Relaxed structures: C2/c SnNb2O6(100) on Pnma Ca2SiO4(010)

2 cells of SnNb2O6(100) on 1 of Ca2SiO4(010), with [010] along [001]; the film is strained by +4.0% and +0.7% in the plane and −2.0% along its normal. The learned potential PET-MAD placed the film on the substrate, for up to three pairs of terminations. DFT then relaxed up to 6 Å on each side of the interface, with the rest of the substrate held and the rest of the film rigid, and the same atoms of each slab alone.

The strained slab of C2/c SnNb2O6(100) alone (24 Nb, 72 O and 12 Sn atoms), relaxed in r2SCAN+rVV10:
108
Lattice="5.0723 0 0 0 11.1736 0 0 0 38.4" pbc="T T F"
Sn 4.385 2.341 7.157
Sn 4.385 7.928 7.157
O 3.479 4.137 7.843
O 3.479 9.724 7.843
O 2.62 1.495 7.925
O 2.62 7.082 7.925
O 0.172 0.464 8.948
O 0.48 3.096 8.934
O 0.172 6.051 8.948
O 0.48 8.683 8.934
Nb 1.746 1.779 9.495
Nb 4.15 4.655 9.454
Nb 1.746 7.366 9.495
Nb 4.15 10.242 9.454
O 3.172 2.798 10.326
O 2.588 5.581 10.281
O 3.172 8.385 10.326
O 2.588 11.168 10.281
O 0.103 4.365 11.304
O 0.103 9.951 11.304
O 0.648 1.575 11.371
O 0.648 7.162 11.372
Nb 4.214 2.525 12.158
Nb 1.605 5.322 12.171
Nb 4.214 8.112 12.158
Nb 1.605 10.909 12.171
O 3.1 1.139 12.632
O 2.7 3.931 12.632
O 3.1 6.726 12.632
O 2.7 9.518 12.632
O 0.801 0.198 13.802
O 5 2.985 13.802
O 0.801 5.785 13.802
O 5 8.572 13.802
Sn 1.5 2.117 15.017
Sn 4.303 4.913 15.018
Sn 1.5 7.704 15.017
Sn 4.303 10.5 15.018
O 5.002 1.245 16.23
O 0.799 4.037 16.23
O 5.002 6.832 16.23
O 0.799 9.623 16.23
O 2.7 0.307 17.396
O 3.1 3.1 17.4
O 2.7 5.894 17.396
O 3.1 8.687 17.4
Nb 4.2 1.717 17.87
Nb 1.602 4.509 17.867
Nb 4.2 7.303 17.87
Nb 1.602 10.096 17.867
O 0.671 2.625 18.673
O 0.057 5.416 18.673
O 0.671 8.212 18.673
O 0.057 11.003 18.673
O 3.209 1.465 19.723
O 2.59 4.261 19.726
O 3.209 7.052 19.723
O 2.59 9.848 19.726
Nb 1.663 2.373 20.533
Nb 4.138 5.166 20.532
Nb 1.663 7.96 20.533
Nb 4.138 10.753 20.532
O 0.563 0.988 21
O 0.164 3.78 21
O 0.563 6.575 21
O 0.164 9.367 21
O 3.337 0.047 22.17
O 2.464 2.834 22.17
O 3.337 5.634 22.17
O 2.464 8.421 22.17
Sn 4.036 1.966 23.386
Sn 1.767 4.762 23.386
Sn 4.036 7.553 23.386
Sn 1.767 10.349 23.386
O 2.465 1.094 24.599
O 3.335 3.886 24.598
O 2.465 6.681 24.599
O 3.335 9.473 24.598
O 0.164 0.156 25.764
O 0.564 2.949 25.768
O 0.164 5.743 25.764
O 0.564 8.536 25.768
Nb 1.664 1.566 26.238
Nb 4.138 4.358 26.236
Nb 1.664 7.152 26.238
Nb 4.138 9.945 26.236
O 2.622 5.293 27.025
O 2.622 10.88 27.025
O 3.157 2.514 27.097
O 3.157 8.101 27.097
O 0.672 1.288 28.114
O 0.107 4.068 28.071
O 0.672 6.875 28.114
O 0.107 9.655 28.071
Nb 4.198 2.224 28.949
Nb 1.531 5.098 28.918
Nb 4.198 7.81 28.949
Nb 1.531 10.685 28.918
O 3.063 0.861 29.423
O 3.063 6.448 29.423
O 2.806 3.797 29.483
O 2.806 9.384 29.483
O 0.625 5.359 30.474
O 0.625 10.946 30.474
O 4.861 2.693 30.583
O 4.861 8.28 30.583
Sn 3.973 4.473 31.289
Sn 3.973 10.06 31.289
